Relaxed crystal structures

LaNi4Si (Cmmm), relaxed in r2SCAN:
{"group": "Cmmm", "cell": {"a": 5.214, "b": 8.218, "c": 3.957}, "sites": [["La", "2a", 0, 0, 0], ["Ni", "4i", 0, 0.342, 0], ["Ni", "4f", 0.25, 0.25, 0.5], ["Si", "2c", 0.5, 0, 0.5]]}

LaNi4Si (P-6m2), relaxed in r2SCAN:
{"group": "P-6m2", "cell": {"a": 5.17, "c": 3.709}, "sites": [["La", "1a", 0, 0, 0], ["Ni", "1c", "1/3", "2/3", 0], ["Ni", "3k", 0.5019, 0.4981, 0.5], ["Si", "1e", "2/3", "1/3", 0]]}

CaNi4Si (P-6m2), relaxed in r2SCAN:
{"group": "P-6m2", "cell": {"a": 5.05, "c": 3.681}, "sites": [["Ca", "1a", 0, 0, 0], ["Ni", "1c", "1/3", "2/3", 0], ["Ni", "3k", 0.5013, 0.4987, 0.5], ["Si", "1e", "2/3", "1/3", 0]]}

SrNi4Si (P-6m2), relaxed in r2SCAN:
{"group": "P-6m2", "cell": {"a": 5.217, "c": 3.65}, "sites": [["Sr", "1a", 0, 0, 0], ["Ni", "1c", "1/3", "2/3", 0], ["Ni", "3k", 0.5025, 0.4975, 0.5], ["Si", "1e", "2/3", "1/3", 0]]}

LaNi4Be (P-6m2), relaxed in PBEsol:
{"group": "P-6m2", "cell": {"a": 4.974, "c": 3.722}, "sites": [["La", "1a", 0, 0, 0], ["Ni", "1c", "1/3", "2/3", 0], ["Ni", "3k", 0.504, 0.496, 0.5], ["Be", "1e", "2/3", "1/3", 0]]}

LaNi4Be (P-6m2), relaxed in r2SCAN:
{"group": "P-6m2", "cell": {"a": 5.012, "c": 3.74}, "sites": [["La", "1a", 0, 0, 0], ["Ni", "1c", "1/3", "2/3", 0], ["Ni", "3k", 0.5041, 0.4959, 0.5], ["Be", "1e", "2/3", "1/3", 0]]}

ThNi4Zn (P-6m2), relaxed in PBEsol:
{"group": "P-6m2", "cell": {"a": 5.015, "c": 3.864}, "sites": [["Th", "1a", 0, 0, 0], ["Ni", "1c", "1/3", "2/3", 0], ["Ni", "3k", 0.4975, 0.5025, 0.5], ["Zn", "1e", "2/3", "1/3", 0]]}

SrNi4Ga (P-6m2), relaxed in PBEsol:
{"group": "P-6m2", "cell": {"a": 5.126, "c": 3.822}, "sites": [["Sr", "1a", 0, 0, 0], ["Ni", "1c", "1/3", "2/3", 0], ["Ni", "3k", 0.4964, 0.5036, 0.5], ["Ga", "1e", "2/3", "1/3", 0]]}

LaNi4Ge (P-6m2), relaxed in r2SCAN:
{"group": "P-6m2", "cell": {"a": 5.194, "c": 3.786}, "sites": [["La", "1a", 0, 0, 0], ["Ni", "1c", "1/3", "2/3", 0], ["Ni", "3k", 0.4977, 0.5023, 0.5], ["Ge", "1e", "2/3", "1/3", 0]]}

LaNi4Sn (P-6m2), relaxed in PBEsol:
{"group": "P-6m2", "cell": {"a": 5.293, "c": 3.908}, "sites": [["La", "1a", 0, 0, 0], ["Ni", "1c", "1/3", "2/3", 0], ["Ni", "3k", 0.4889, 0.5111, 0.5], ["Sn", "1e", "2/3", "1/3", 0]]}

AcNi4Ge (P-6m2), relaxed in r2SCAN:
{"group": "P-6m2", "cell": {"a": 5.312, "c": 3.777}, "sites": [["Ac", "1a", 0, 0, 0], ["Ni", "1c", "1/3", "2/3", 0], ["Ni", "3k", 0.4981, 0.5019, 0.5], ["Ge", "1e", "2/3", "1/3", 0]]}
